Relaxed structures: RbKC2

Films of RbKC2 with (010) faces were cut to different thicknesses. Each has the bulk's composition, and bare surfaces. The in-plane lattice was held at the bulk's, and all atoms relaxed.

RbKC2 (Pnma), relaxed in r2SCAN+D3(BJ)-ATM:
{"group": "Pnma", "cell": {"a": 7.759, "b": 5.756, "c": 8.899}, "sites": [["C", "8d", 0.2373, 0.6407, 0.6024], ["K", "4c", 0.1408, 0.25, 0.4094], ["Rb", "4c", 0.0249, 0.25, 0.8191]]}

The (010) surface of RbKC2 (Pnma), 5.7 Å film, relaxed in HSE06:
16
Lattice="9.0066 0 0 0 7.887 0 0 0 17.1167" pbc="T T F"
C 4.796 1.625 7.115
K 7.752 2.907 7.058
Rb 2.677 3.722 7.076
C 8.714 5.568 7.115
K 5.758 6.851 7.058
Rb 1.826 7.665 7.076
C 5.312 1.919 8.222
C 8.198 5.863 8.222
C 0.809 2.024 8.895
C 3.695 5.968 8.895
Rb 7.181 0.222 10.041
C 0.293 2.319 10.001
Rb 6.329 4.165 10.041
C 4.21 6.262 10.001
K 3.248 1.037 10.058
K 1.255 4.98 10.058

The (010) surface of RbKC2 (Pnma), 5.7 Å film, relaxed in PBEsol:
16
Lattice="8.9097 0 0 0 7.7572 0 0 0 17.1167" pbc="T T F"
C 4.694 1.578 7.131
K 7.669 2.839 7.076
Rb 2.615 3.676 7.073
C 8.67 5.456 7.131
K 5.695 6.718 7.076
Rb 1.84 7.554 7.073
C 5.255 1.887 8.223
C 8.11 5.766 8.223
C 0.8 1.991 8.894
C 3.655 5.87 8.894
Rb 7.07 0.203 10.044
K 3.215 1.04 10.04
C 0.239 2.301 9.986
Rb 6.294 4.081 10.044
K 1.24 4.918 10.04
C 4.215 6.179 9.986

The (010) surface of RbKC2 (Pnma), 5.7 Å film, relaxed in r2SCAN:
16
Lattice="8.9763 0 0 0 7.8466 0 0 0 17.1167" pbc="T T F"
K 7.704 2.878 7.041
K 5.761 6.801 7.041
C 4.757 1.612 7.085
Rb 2.627 3.731 7.076
C 8.708 5.536 7.085
Rb 1.861 7.654 7.076
C 5.256 1.9 8.204
C 8.208 5.824 8.204
C 0.768 2.023 8.912
C 3.72 5.946 8.912
Rb 7.115 0.192 10.041
C 0.269 2.311 10.032
Rb 6.349 4.116 10.041
C 4.219 6.234 10.032
K 3.215 1.046 10.076
K 1.273 4.969 10.076

The (010) surface of RbKC2 (Pnma), 5.7 Å film, relaxed in r2SCAN+D3(BJ)-ATM:
16
Lattice="8.9089 0 0 0 7.7565 0 0 0 17.1167" pbc="T T F"
C 4.726 1.606 7.046
K 7.639 2.824 7.006
C 8.637 5.484 7.046
K 5.724 6.702 7.006
Rb 2.585 3.712 7.083
Rb 1.87 7.59 7.083
C 5.192 1.869 8.186
C 8.172 5.747 8.186
C 0.737 2.009 8.931
C 3.717 5.887 8.931
Rb 7.039 0.166 10.034
Rb 6.324 4.044 10.034
K 3.184 1.054 10.111
C 0.271 2.273 10.07
K 1.27 4.932 10.111
C 4.183 6.151 10.07

The (010) surface of RbKC2 (Pnma), 8.6 Å film, relaxed in HSE06:
24
Lattice="9.0066 0 0 0 7.887 0 0 0 19.9682" pbc="T T F"
C 4.505 1.539 7.04
K 7.935 2.896 7.001
C 9.005 5.483 7.04
K 5.575 6.839 7.001
Rb 2.707 3.868 7.324
Rb 1.796 7.812 7.324
C 5.444 1.925 7.779
C 8.066 5.868 7.779
C 0.826 2.116 9.356
C 3.677 6.059 9.356
Rb 7.344 0.262 9.984
K 3.707 1.145 9.984
Rb 6.166 4.205 9.984
K 0.797 5.089 9.984
C 0.826 2.116 10.612
C 3.677 6.059 10.612
C 5.444 1.925 12.189
C 8.066 5.868 12.189
Rb 2.707 3.868 12.645
Rb 1.796 7.812 12.645
C 4.505 1.539 12.928
C 9.005 5.483 12.928
K 7.935 2.896 12.968
K 5.575 6.839 12.968

The (010) surface of RbKC2 (Pnma), 8.6 Å film, relaxed in PBEsol:
24
Lattice="8.9097 0 0 0 7.7572 0 0 0 19.9682" pbc="T T F"
K 7.859 2.831 7.026
K 5.506 6.71 7.026
C 4.454 1.514 7.068
C 0.001 5.393 7.068
Rb 2.671 3.807 7.348
Rb 1.784 7.686 7.348
C 5.398 1.891 7.821
C 7.967 5.769 7.821
C 0.823 2.086 9.351
C 3.632 5.965 9.351
Rb 7.256 0.266 9.984
K 3.666 1.139 9.984
Rb 6.109 4.145 9.984
K 0.789 5.018 9.984
C 0.823 2.086 10.617
C 3.632 5.965 10.617
C 5.398 1.891 12.147
C 7.967 5.769 12.147
Rb 2.671 3.807 12.62
Rb 1.784 7.686 12.62
C 4.454 1.514 12.9
K 7.859 2.831 12.943
C 0.001 5.393 12.9
K 5.506 6.71 12.943

The (010) surface of RbKC2 (Pnma), 8.6 Å film, relaxed in r2SCAN:
24
Lattice="8.9763 0 0 0 7.8466 0 0 0 19.9682" pbc="T T F"
C 4.503 1.53 7.013
K 7.904 2.857 6.984
C 8.961 5.453 7.013
K 5.561 6.78 6.984
Rb 2.693 3.853 7.33
Rb 1.796 7.777 7.33
C 5.41 1.917 7.794
C 8.055 5.84 7.794
C 0.805 2.116 9.354
C 3.683 6.039 9.354
Rb 7.269 0.256 9.984
K 3.68 1.158 9.984
Rb 6.195 4.179 9.984
K 0.808 5.082 9.984
C 0.805 2.116 10.614
C 3.683 6.039 10.614
C 5.41 1.917 12.174
C 8.055 5.84 12.174
Rb 2.693 3.853 12.638
Rb 1.796 7.777 12.638
C 4.503 1.53 12.955
K 7.904 2.857 12.984
C 8.961 5.453 12.955
K 5.561 6.78 12.984

The (010) surface of RbKC2 (Pnma), 8.6 Å film, relaxed in r2SCAN+D3(BJ)-ATM:
24
Lattice="8.9089 0 0 0 7.7565 0 0 0 19.9682" pbc="T T F"
C 4.483 1.517 6.971
K 7.844 2.794 6.967
C 8.88 5.395 6.971
K 5.52 6.673 6.967
Rb 2.664 3.819 7.323
Rb 1.79 7.697 7.323
C 5.354 1.9 7.794
C 8.01 5.778 7.794
C 0.787 2.096 9.354
C 3.667 5.974 9.354
Rb 7.184 0.241 9.984
K 3.648 1.168 9.984
Rb 6.179 4.12 9.984
K 0.806 5.046 9.984
C 0.787 2.096 10.614
C 3.667 5.974 10.614
C 5.354 1.9 12.174
C 8.01 5.778 12.174
Rb 2.664 3.819 12.646
Rb 1.79 7.697 12.646
C 4.483 1.517 12.997
K 7.844 2.794 13.002
C 8.88 5.395 12.997
K 5.52 6.673 13.002

The (010) surface of RbKC2 (Pnma), 11.4 Å film, relaxed in HSE06:
32
Lattice="9.0066 0 0 0 7.887 0 0 0 22.8197" pbc="T T F"
K 7.9 2.905 6.978
K 5.609 6.848 6.978
C 4.553 1.572 7.064
C 8.957 5.515 7.064
Rb 2.668 3.847 7.309
Rb 1.835 7.791 7.309
C 5.466 1.882 7.869
C 8.044 5.826 7.869
C 0.796 2.101 9.225
C 3.708 6.044 9.225
Rb 7.394 0.233 9.98
K 3.716 1.119 10.038
Rb 6.116 4.176 9.98
K 0.788 5.062 10.038
C 0.953 2.09 10.471
C 3.55 6.034 10.471
C 5.456 1.853 12.348
C 8.054 5.797 12.348
K 8.219 2.825 12.781
Rb 2.89 3.711 12.84
K 5.291 6.768 12.781
Rb 1.613 7.654 12.84
C 5.299 1.843 13.595
C 8.211 5.786 13.595
C 0.962 2.061 14.95
C 3.541 6.005 14.95
Rb 7.172 0.096 15.511
Rb 6.338 4.04 15.511
K 3.397 1.039 15.841
C 0.05 2.372 15.756
K 1.106 4.982 15.841
C 4.454 6.315 15.756

The (010) surface of RbKC2 (Pnma), 11.4 Å film, relaxed in PBEsol:
32
Lattice="8.9097 0 0 0 7.7572 0 0 0 22.8197" pbc="T T F"
K 7.823 2.821 7.018
K 5.541 6.7 7.018
C 4.502 1.527 7.11
C 8.863 5.405 7.11
Rb 2.629 3.765 7.344
Rb 1.826 7.643 7.344
C 5.42 1.827 7.926
C 7.944 5.706 7.926
C 0.797 2.048 9.234
C 3.658 5.926 9.234
Rb 7.314 0.221 9.999
Rb 6.05 4.1 9.999
K 3.675 1.097 10.057
K 0.78 4.975 10.057
C 0.948 2.052 10.49
C 3.507 5.93 10.49
C 5.403 1.827 12.33
C 7.961 5.706 12.33
K 8.13 2.782 12.763
Rb 2.859 3.657 12.821
K 5.234 6.66 12.763
Rb 1.595 7.536 12.821
C 5.252 1.831 13.586
C 8.113 5.71 13.586
C 0.965 2.051 14.894
C 3.49 5.93 14.894
Rb 7.084 0.114 15.476
Rb 6.281 3.993 15.476
C 0.047 2.352 15.71
C 4.408 6.231 15.71
K 3.369 1.057 15.801
K 1.086 4.936 15.801

The (010) surface of RbKC2 (Pnma), 11.4 Å film, relaxed in r2SCAN:
32
Lattice="8.9763 0 0 0 7.8466 0 0 0 22.8197" pbc="T T F"
C 4.555 1.566 7.027
K 7.86 2.869 6.957
C 8.909 5.489 7.027
K 5.605 6.792 6.957
Rb 2.649 3.83 7.304
Rb 1.839 7.753 7.304
C 5.429 1.864 7.882
C 8.035 5.787 7.882
C 0.773 2.093 9.22
C 3.715 6.017 9.22
Rb 7.332 0.215 9.993
K 3.687 1.125 10.035
Rb 6.133 4.139 9.993
K 0.801 5.048 10.035
C 0.929 2.084 10.469
C 3.56 6.007 10.469
C 5.417 1.84 12.351
C 8.048 5.763 12.351
K 8.175 2.798 12.785
Rb 2.843 3.708 12.827
K 5.289 6.722 12.785
Rb 1.645 7.631 12.827
C 5.262 1.83 13.6
C 8.203 5.753 13.6
C 0.941 2.059 14.938
C 3.547 5.983 14.938
Rb 7.137 0.093 15.516
Rb 6.327 4.016 15.516
C 0.067 2.357 15.793
C 4.421 6.281 15.793
K 3.372 1.054 15.863
K 1.117 4.978 15.863

The (010) surface of RbKC2 (Pnma), 11.4 Å film, relaxed in r2SCAN+D3(BJ)-ATM:
32
Lattice="8.9089 0 0 0 7.7565 0 0 0 22.8197" pbc="T T F"
K 7.794 2.805 6.939
K 5.57 6.683 6.939
C 4.539 1.552 6.986
C 8.824 5.43 6.986
Rb 2.619 3.789 7.295
Rb 1.836 7.667 7.295
C 5.371 1.838 7.886
C 7.993 5.716 7.886
C 0.754 2.065 9.218
C 3.7 5.943 9.218
Rb 7.248 0.196 9.999
K 3.651 1.128 10.037
Rb 6.115 4.074 9.999
K 0.803 5.007 10.037
C 0.901 2.056 10.468
C 3.554 5.934 10.468
C 5.355 1.822 12.352
C 8.008 5.7 12.352
K 8.106 2.75 12.783
Rb 2.793 3.683 12.821
K 5.258 6.628 12.783
Rb 1.661 7.561 12.821
C 5.209 1.813 13.602
C 8.155 5.692 13.602
C 0.916 2.04 14.934
C 3.538 5.918 14.934
Rb 7.073 0.089 15.524
Rb 6.29 3.967 15.524
C 0.084 2.326 15.834
C 4.37 6.205 15.834
K 3.339 1.073 15.881
K 1.115 4.951 15.881

The (010) surface of RbKC2 (Pnma), 14.3 Å film, relaxed in HSE06:
40
Lattice="9.0066 0 0 0 7.887 0 0 0 25.6713" pbc="T T F"
C 4.521 1.54 7.036
K 7.922 2.889 6.967
C 8.989 5.483 7.036
K 5.588 6.833 6.967
Rb 2.692 3.847 7.309
Rb 1.811 7.79 7.309
C 5.455 1.896 7.796
C 8.055 5.839 7.796
C 0.805 2.097 9.281
C 3.699 6.041 9.281
Rb 7.378 0.243 9.957
K 3.712 1.118 9.989
Rb 6.132 4.186 9.957
K 0.792 5.062 9.989
C 0.961 2.1 10.528
C 3.543 6.043 10.528
C 5.46 1.89 12.208
C 8.05 5.833 12.208
K 8.222 2.871 12.836
Rb 2.954 3.759 12.836
K 5.288 6.815 12.836
Rb 1.549 7.702 12.836
C 5.46 1.89 13.463
C 8.05 5.833 13.463
C 0.961 2.1 15.144
C 3.543 6.043 15.144
Rb 7.378 0.243 15.714
K 3.712 1.118 15.682
Rb 6.132 4.186 15.714
K 0.792 5.062 15.682
C 0.805 2.097 16.39
C 3.699 6.041 16.39
C 5.455 1.896 17.875
C 8.055 5.839 17.875
Rb 2.692 3.847 18.363
Rb 1.811 7.79 18.363
C 4.521 1.54 18.635
C 8.989 5.483 18.635
K 7.922 2.889 18.704
K 5.588 6.833 18.704

The (010) surface of RbKC2 (Pnma), 14.3 Å film, relaxed in PBEsol:
40
Lattice="8.9097 0 0 0 7.7572 0 0 0 25.6713" pbc="T T F"
K 7.847 2.824 7.02
K 5.517 6.702 7.02
C 4.47 1.515 7.096
C 8.895 5.394 7.096
Rb 2.653 3.783 7.365
Rb 1.802 7.661 7.365
C 5.412 1.859 7.867
C 7.952 5.737 7.867
C 0.802 2.064 9.306
C 3.653 5.942 9.306
Rb 7.293 0.247 9.986
K 3.672 1.108 10.021
Rb 6.072 4.126 9.986
K 0.783 4.987 10.021
C 0.959 2.066 10.562
C 3.496 5.944 10.562
C 5.409 1.866 12.203
C 7.956 5.745 12.203
K 8.134 2.822 12.836
Rb 2.918 3.693 12.836
K 5.23 6.701 12.836
Rb 1.537 7.572 12.836
C 5.409 1.866 13.468
C 7.956 5.745 13.468
C 0.959 2.066 15.109
C 3.496 5.944 15.109
Rb 7.293 0.247 15.685
K 3.672 1.108 15.65
Rb 6.072 4.126 15.685
K 0.783 4.987 15.65
C 0.802 2.064 16.366
C 3.653 5.942 16.366
C 5.412 1.859 17.804
C 7.952 5.737 17.804
Rb 2.653 3.783 18.306
Rb 1.802 7.661 18.306
C 4.47 1.515 18.575
C 8.895 5.394 18.575
K 7.847 2.824 18.652
K 5.517 6.702 18.652

The (010) surface of RbKC2 (Pnma), 14.3 Å film, relaxed in r2SCAN:
40
Lattice="8.9763 0 0 0 7.8466 0 0 0 25.6713" pbc="T T F"
K 7.888 2.854 6.944
K 5.577 6.777 6.944
C 4.52 1.536 7.001
C 8.944 5.459 7.001
Rb 2.675 3.832 7.31
Rb 1.814 7.756 7.31
C 5.422 1.884 7.806
C 8.042 5.807 7.806
C 0.782 2.096 9.276
C 3.706 6.02 9.276
Rb 7.312 0.23 9.962
K 3.682 1.127 9.981
Rb 6.152 4.154 9.962
K 0.806 5.051 9.981
C 0.938 2.094 10.526
C 3.551 6.017 10.526
C 5.419 1.877 12.207
C 8.045 5.8 12.207
K 8.178 2.841 12.836
Rb 2.908 3.75 12.836
K 5.286 6.764 12.836
Rb 1.58 7.674 12.836
C 5.419 1.877 13.465
C 8.045 5.8 13.465
C 0.938 2.094 15.146
C 3.551 6.017 15.146
Rb 7.312 0.23 15.709
K 3.682 1.127 15.69
Rb 6.152 4.154 15.709
K 0.806 5.051 15.69
C 0.782 2.096 16.395
C 3.706 6.02 16.395
C 5.422 1.884 17.865
C 8.042 5.807 17.865
Rb 2.675 3.832 18.361
Rb 1.814 7.756 18.361
C 4.52 1.536 18.67
K 7.888 2.854 18.728
C 8.944 5.459 18.67
K 5.577 6.777 18.728

The (010) surface of RbKC2 (Pnma), 14.3 Å film, relaxed in r2SCAN+D3(BJ)-ATM:
40
Lattice="8.9089 0 0 0 7.7565 0 0 0 25.6713" pbc="T T F"
K 7.824 2.793 6.929
K 5.54 6.671 6.929
C 4.503 1.524 6.962
C 8.861 5.402 6.962
Rb 2.646 3.796 7.305
Rb 1.809 7.675 7.305
C 5.365 1.865 7.811
C 7.998 5.743 7.811
C 0.763 2.073 9.277
C 3.692 5.952 9.277
Rb 7.23 0.216 9.969
K 3.647 1.133 9.982
Rb 6.133 4.095 9.969
K 0.807 5.012 9.982
C 0.915 2.069 10.527
C 3.539 5.948 10.527
C 5.359 1.86 12.207
C 8.004 5.738 12.207
K 8.111 2.792 12.836
Rb 2.857 3.722 12.836
K 5.253 6.67 12.836
Rb 1.597 7.6 12.836
C 5.359 1.86 13.464
C 8.004 5.738 13.464
C 0.915 2.069 15.145
C 3.539 5.948 15.145
Rb 7.23 0.216 15.702
K 3.647 1.133 15.689
Rb 6.133 4.095 15.702
K 0.807 5.012 15.689
C 0.763 2.073 16.394
C 3.692 5.952 16.394
C 5.365 1.865 17.86
C 7.998 5.743 17.86
Rb 2.646 3.796 18.366
Rb 1.809 7.675 18.366
C 4.503 1.524 18.709
K 7.824 2.793 18.742
C 8.861 5.402 18.709
K 5.54 6.671 18.742
